Relaxed surfaces of PrBi (Fm-3m)

Miller indices refer to the conventional cell with roughly a = 6.5 Å. A slab's termination, or an adsorbate's site, needn't be the most stable one. Unless it was free, the lattice is the bulk crystal's, which may come from another functional.

A (100) slab (5 Bi and 5 Pr atoms), relaxed in r2SCAN:
10
Lattice="4.6363 0 0 0 4.6363 0 0 0 28.6735" pbc="T T F"
Bi 2.318 2.318 7.692
Pr 0 0 7.909
Pr 2.318 2.318 11.043
Bi 0 0 11.077
Pr 0 0 14.337
Bi 2.318 2.318 14.337
Bi 0 0 17.596
Pr 2.318 2.318 17.63
Pr 0 0 20.764
Bi 2.318 2.318 20.981

A (310) slab (30 Bi and 30 Pr atoms), relaxed in r2SCAN:
60
Lattice="6.5568 0 0 0 20.7343 0 0 0 31.1107" pbc="T T F"
Bi 3.278 0.13 7.698
Pr 0 0.26 7.97
Bi 0 13.545 8.684
Bi 0 3.235 8.793
Pr 3.278 3.103 8.99
Pr 3.278 13.677 8.956
Bi 3.278 6.234 9.826
Bi 3.278 16.638 9.774
Pr 0 6.192 10.049
Pr 0 16.488 9.976
Bi 0 9.304 10.787
Pr 3.278 19.717 10.773
Bi 0 19.681 10.85
Pr 3.278 9.198 11.026
Pr 0 12.402 11.767
Bi 3.278 12.405 11.844
Pr 0 2.077 11.961
Bi 3.278 2.066 11.983
Pr 3.278 15.57 12.943
Bi 0 5.163 13.044
Pr 3.278 5.163 13.014
Bi 0 15.535 12.977
Pr 0 8.328 13.967
Bi 3.278 8.288 14.049
Pr 0 18.649 14.014
Bi 3.278 18.669 13.965
Bi 0 11.429 14.975
Pr 3.278 11.43 14.985
Bi 0 1.027 15.059
Pr 3.278 1.027 15.053
Pr 0 4.12 16.126
Bi 3.278 4.122 16.136
Pr 0 14.523 16.057
Bi 3.278 14.523 16.052
Pr 3.278 7.223 17.143
Bi 0 7.263 17.061
Bi 0 17.616 17.146
Pr 3.278 17.636 17.097
Bi 3.278 0.016 18.134
Pr 0 10.388 18.096
Bi 3.278 10.387 18.067
Pr 0 20.715 18.168
Bi 0 13.484 19.128
Pr 3.278 13.473 19.15
Bi 0 3.146 19.267
Pr 3.278 3.149 19.344
Pr 0 6.353 20.085
Bi 3.278 6.247 20.324
Pr 0 16.568 20.337
Bi 3.278 16.604 20.26
Pr 3.278 9.359 21.062
Pr 3.278 19.797 21.134
Bi 0 9.317 21.285
Bi 0 19.647 21.336
Pr 0 12.447 22.121
Pr 0 1.873 22.155
Bi 3.278 12.315 22.318
Bi 3.278 2.006 22.427
Pr 3.278 15.291 23.141
Bi 0 15.42 23.413

A (310) slab (15 Bi and 15 Pr atoms), relaxed in r2SCAN:
30
Lattice="6.5568 0 0 0 10.3671 0 0 0 30.074" pbc="T T F"
Bi 3.278 0.094 7.676
Pr 0 0.231 7.936
Bi 0 3.203 8.766
Pr 3.278 3.073 8.977
Bi 3.278 6.189 9.786
Pr 0 6.131 10.012
Bi 0 9.315 10.824
Pr 3.278 9.302 10.755
Pr 0 2.068 11.94
Bi 3.278 2.047 11.965
Bi 0 5.172 13.014
Pr 3.278 5.185 12.979
Pr 0 8.311 13.969
Bi 3.278 8.306 13.964
Bi 0 1.037 15.037
Pr 3.278 1.037 15.037
Pr 0 4.13 16.105
Bi 3.278 4.135 16.11
Bi 0 7.269 17.06
Pr 3.278 7.255 17.096
Pr 0 0.006 18.134
Bi 3.278 0.027 18.109
Bi 0 3.125 19.25
Pr 3.278 3.139 19.319
Pr 0 6.309 20.062
Bi 3.278 6.251 20.288
Pr 3.278 9.368 21.097
Bi 0 9.237 21.308
Pr 0 1.842 22.138
Bi 3.278 1.979 22.398

A (110) slab (14 Bi and 14 Pr atoms), relaxed in r2SCAN:
28
Lattice="6.5568 0 0 0 9.2727 0 0 0 31.7872" pbc="T T F"
Bi 3.278 0.003 7.762
Pr 0 0.005 8.054
Bi 0 6.901 10.045
Bi 0 2.37 10.056
Pr 3.278 2.162 10.167
Pr 3.278 7.112 10.161
Bi 3.278 4.637 12.336
Pr 0 4.644 12.351
Pr 0 9.263 12.428
Bi 3.278 9.271 12.481
Bi 0 2.323 14.719
Bi 0 6.949 14.741
Pr 3.278 2.35 14.752
Pr 3.278 6.923 14.755
Pr 0 0.031 17.032
Bi 3.278 0.006 17.047
Pr 0 4.605 17.035
Bi 3.278 4.631 17.068
Bi 0 6.956 19.306
Pr 3.278 2.311 19.436
Pr 3.278 6.964 19.359
Bi 0 2.317 19.451
Pr 0 4.793 21.62
Pr 0 9.115 21.626
Bi 3.278 0.053 21.743
Bi 3.278 4.584 21.732
Pr 3.278 6.95 23.733
Bi 0 6.952 24.025

A (210) slab (11 Bi and 11 Pr atoms), relaxed in r2SCAN:
22
Lattice="6.5568 0 0 -3.2784 7.3307 0 0 0 30.2214" pbc="T T F"
Bi 3.278 0.054 7.694
Pr 0 0.143 7.99
Bi 0 2.968 9.194
Pr 3.278 2.794 9.372
Pr 0 5.869 10.613
Bi 3.278 5.828 10.683
Pr 0 1.479 12.188
Bi 3.278 1.451 12.218
Bi 0 4.413 13.616
Pr 3.278 4.392 13.662
Bi 0 0 15.111
Pr 3.278 0 15.111
Pr 0 2.938 16.559
Bi 3.278 2.918 16.605
Bi 0 5.879 18.004
Pr 3.278 5.852 18.033
Bi 0 1.503 19.538
Pr 3.278 1.462 19.609
Pr 0 4.537 20.849
Bi 3.278 4.363 21.027
Pr 3.278 7.188 22.232
Bi 0 7.277 22.527
